Relaxed structures: Cmcm Ca3VN3(100) on P42/nmc HfO2(001)

1 cell of Ca3VN3(100) on 4 of HfO2(001), with [001] along [110]; the film is strained by −0.1% and −2.3% in the plane and +1.1% along its normal. The learned potential PET-MAD placed the film on the substrate, for up to three pairs of terminations. DFT then relaxed up to 6 Å on each side of the interface, with the rest of the substrate held and the rest of the film rigid, and the same atoms of each slab alone.

The interface (36 Ca, 28 Hf, 36 N, 56 O and 12 V atoms), relaxed in r2SCAN+rVV10:
168
Lattice="3.5642 3.5642 0 -7.1284 7.1284 0 0 0 57.6" pbc="T T F"
O -1.809 3.572 6.877
O 1.755 3.572 6.877
O -5.373 7.136 6.877
O -1.809 7.136 6.877
Hf 1.76 1.789 7.822
Hf -1.805 5.354 7.822
Hf 1.76 5.354 7.822
Hf -1.805 8.918 7.822
O -0.022 1.791 8.755
O -3.586 5.355 8.755
O -0.022 5.355 8.755
O -3.586 8.92 8.755
O -1.803 3.571 9.486
O 1.761 3.571 9.486
O -5.367 7.135 9.486
O -1.803 7.135 9.486
Hf -0.024 3.565 10.46
Hf 3.54 3.565 10.46
Hf -3.588 7.129 10.46
Hf -0.024 7.129 10.46
O -0.004 1.783 11.458
O -3.569 5.347 11.458
O -0.004 5.347 11.458
O -3.569 8.911 11.458
O -1.78 3.564 12.056
O 1.784 3.565 12.056
O -5.345 7.129 12.056
O -1.78 7.129 12.056
Hf -1.782 1.782 13.069
Hf 1.782 1.782 13.069
Hf -5.346 5.346 13.069
Hf -1.782 5.346 13.069
O 0 1.782 14.108
O -3.564 5.346 14.108
O 0 5.346 14.108
O -3.564 8.911 14.108
O -1.782 3.564 14.607
O 1.782 3.564 14.607
O -5.346 7.128 14.607
O -1.782 7.128 14.607
Hf 0 0 15.646
Hf -3.564 3.564 15.646
Hf 0 3.564 15.646
Hf -3.564 7.128 15.646
O 0 1.782 16.684
O -3.564 5.346 16.684
O 0 5.346 16.684
O -3.564 8.911 16.684
O -1.782 3.564 17.183
O 1.782 3.564 17.183
O -5.346 7.128 17.183
O -1.782 7.128 17.183
Hf -1.782 1.782 18.222
Hf 1.782 1.782 18.222
Hf -5.346 5.346 18.222
Hf -1.782 5.346 18.222
O -0.051 1.574 19.195
O -3.534 5.401 19.22
O -3.546 8.888 19.224
O 0.004 5.238 19.311
O -5.304 7.093 19.67
O -1.724 7.103 19.784
O -1.804 3.478 19.878
O 1.69 3.285 20.016
Hf -3.47 10.595 20.689
Hf -3.589 6.998 20.774
Hf -0.023 6.865 20.906
Hf -0.1 3.414 20.992
O -0.426 1.552 21.701
O -3.743 5.162 21.752
O -3.627 8.893 21.768
O 0.164 5.162 21.982
O -5.269 7.106 22.216
O -1.886 6.884 22.339
O -1.853 3.5 22.683
Hf -1.995 8.813 23.085
O 1.052 3.148 23.249
Hf 1.916 5.009 23.383
Hf -2.335 5.275 23.546
Hf -5.226 8.539 23.897
O 0.099 0.351 23.995
O -4.11 5.255 24.45
O -3.283 8.156 24.409
O -1.34 5.327 25.147
Ca -0.089 3.528 25.447
N 1.7 5.398 25.365
N 1.572 1.849 25.89
Ca 3.192 3.795 26.165
Ca -1.65 8.317 26.445
V 1.158 5.787 27.147
Ca -1.992 5.314 27.375
N -3.538 7.018 27.389
V -4.839 8.17 27.42
N -0.027 7.005 27.503
N 1.942 4.986 28.53
Ca 0.103 3.248 29.131
N -5.285 8.615 29.094
Ca -3.438 10.335 29.277
Ca -3.476 6.824 29.79
Ca -0.114 7.03 29.819
N -1.72 5.08 30.033
N -1.749 8.663 30.095
N 0.031 3.297 31.705
V -1.229 4.587 31.705
Ca 1.934 4.973 31.708
Ca -5.41 8.757 31.706
V -2.245 9.151 31.705
N -3.514 10.431 31.705
N -1.732 5.081 33.371
N -1.74 8.646 33.368
Ca -3.455 6.793 33.55
Ca -0.018 6.938 33.551
Ca 0.108 3.23 34.155
Ca -3.58 10.502 34.156
N 1.825 5.079 34.337
N -5.299 8.653 34.334
Ca -1.846 5.193 36
V 1.319 5.587 35.999
N -3.534 6.861 35.999
N 0.05 6.867 35.999
V -4.793 8.151 35.999
Ca -1.63 8.537 36.003
N 1.825 5.081 37.662
N -5.296 8.646 37.665
Ca 0.109 3.228 37.844
Ca -3.582 10.502 37.846
Ca -3.457 6.794 38.449
Ca -0.016 6.938 38.45
N -1.735 5.089 38.629
N -1.739 8.643 38.632
N 0.031 3.297 40.293
V -1.229 4.587 40.293
Ca 1.934 4.973 40.297
Ca -5.41 8.757 40.294
V -2.245 9.151 40.294
N -3.514 10.431 40.293
N -1.732 5.081 41.959
N -1.74 8.646 41.957
Ca -3.455 6.793 42.138
Ca -0.018 6.938 42.14
Ca 0.108 3.23 42.743
Ca -3.58 10.502 42.744
N 1.825 5.079 42.926
N -5.299 8.653 42.923
Ca -1.846 5.193 44.588
V 1.319 5.587 44.588
N -3.534 6.861 44.587
N 0.05 6.867 44.587
V -4.793 8.151 44.587
Ca -1.63 8.537 44.591
N 1.824 5.072 46.237
N -5.314 8.652 46.234
Ca 0.086 3.25 46.385
Ca -3.571 10.477 46.385
Ca -3.447 6.787 47.016
Ca -0.031 6.939 47.018
N -1.726 5.07 47.186
N -1.753 8.66 47.187
Ca -5.46 8.794 48.75
N 0.037 3.279 48.76
V -1.21 4.553 48.849
Ca 1.971 4.928 48.756
V -2.272 9.178 48.85
N -3.545 10.426 48.754
N -1.842 5.15 50.399
N -1.681 8.555 50.407
Ca -3.389 6.715 50.703
Ca -0.114 7.004 50.701

The strained slab of Cmcm Ca3VN3(100) alone (36 Ca, 36 N and 12 V atoms), relaxed in r2SCAN+rVV10:
84
Lattice="3.5642 3.5642 0 -7.1284 7.1284 0 0 0 38.4" pbc="T T F"
Ca 0.324 3.195 6.637
Ca -3.517 10.601 6.642
N 2.034 5.033 6.897
N -5.243 8.747 6.901
V 1.441 5.655 8.471
V -4.619 8.15 8.472
Ca -1.734 5.268 8.611
N -3.364 6.887 8.562
N 0.179 6.91 8.564
Ca -1.441 8.538 8.608
N 1.954 5.14 10.135
N -5.13 8.663 10.138
Ca 0.268 3.263 10.303
Ca -3.442 10.54 10.304
Ca -3.331 6.863 10.959
Ca 0.158 6.944 10.96
N -1.596 5.132 11.113
N -1.58 8.675 11.113
N 0.183 3.332 12.76
V -1.077 4.622 12.76
Ca 2.086 5.009 12.764
Ca -5.258 8.793 12.762
V -2.093 9.187 12.761
N -3.362 10.466 12.761
N -1.58 5.117 14.427
N -1.587 8.681 14.424
Ca -3.303 6.828 14.605
Ca 0.134 6.974 14.607
Ca 0.26 3.266 15.21
Ca -3.428 10.537 15.211
N 1.977 5.115 15.393
N -5.147 8.689 15.39
Ca -1.694 5.229 17.056
V 1.471 5.622 17.055
N -3.381 6.897 17.055
N 0.202 6.902 17.055
V -4.641 8.187 17.054
Ca -1.478 8.573 17.058
N 1.977 5.117 18.718
N -5.144 8.681 18.721
Ca 0.261 3.264 18.9
Ca -3.43 10.538 18.901
Ca -3.304 6.83 19.505
Ca 0.136 6.973 19.506
N -1.583 5.124 19.684
N -1.587 8.679 19.687
N 0.183 3.332 21.349
V -1.077 4.622 21.349
Ca -5.258 8.793 21.35
V -2.093 9.187 21.349
N -3.362 10.466 21.349
Ca 2.086 5.009 21.352
N -1.58 5.117 23.015
N -1.587 8.681 23.012
Ca -3.303 6.828 23.194
Ca 0.134 6.974 23.196
Ca 0.26 3.266 23.799
Ca -3.428 10.537 23.8
N 1.977 5.115 23.982
N -5.147 8.689 23.978
Ca -1.694 5.229 25.644
V 1.471 5.622 25.644
N -3.381 6.897 25.643
N 0.202 6.902 25.643
V -4.641 8.187 25.643
Ca -1.478 8.573 25.647
N 1.977 5.108 27.292
N -5.162 8.687 27.29
Ca 0.238 3.286 27.441
Ca -3.419 10.512 27.44
Ca -3.295 6.823 28.072
Ca 0.122 6.974 28.074
N -1.573 5.105 28.241
N -1.601 8.695 28.243
N 0.19 3.314 29.816
Ca 2.123 4.963 29.812
Ca -5.308 8.83 29.805
N -3.393 10.462 29.809
V -1.058 4.588 29.904
V -2.119 9.214 29.905
N -1.69 5.186 31.454
N -1.528 8.59 31.462
Ca -3.237 6.75 31.759
Ca 0.038 7.039 31.757
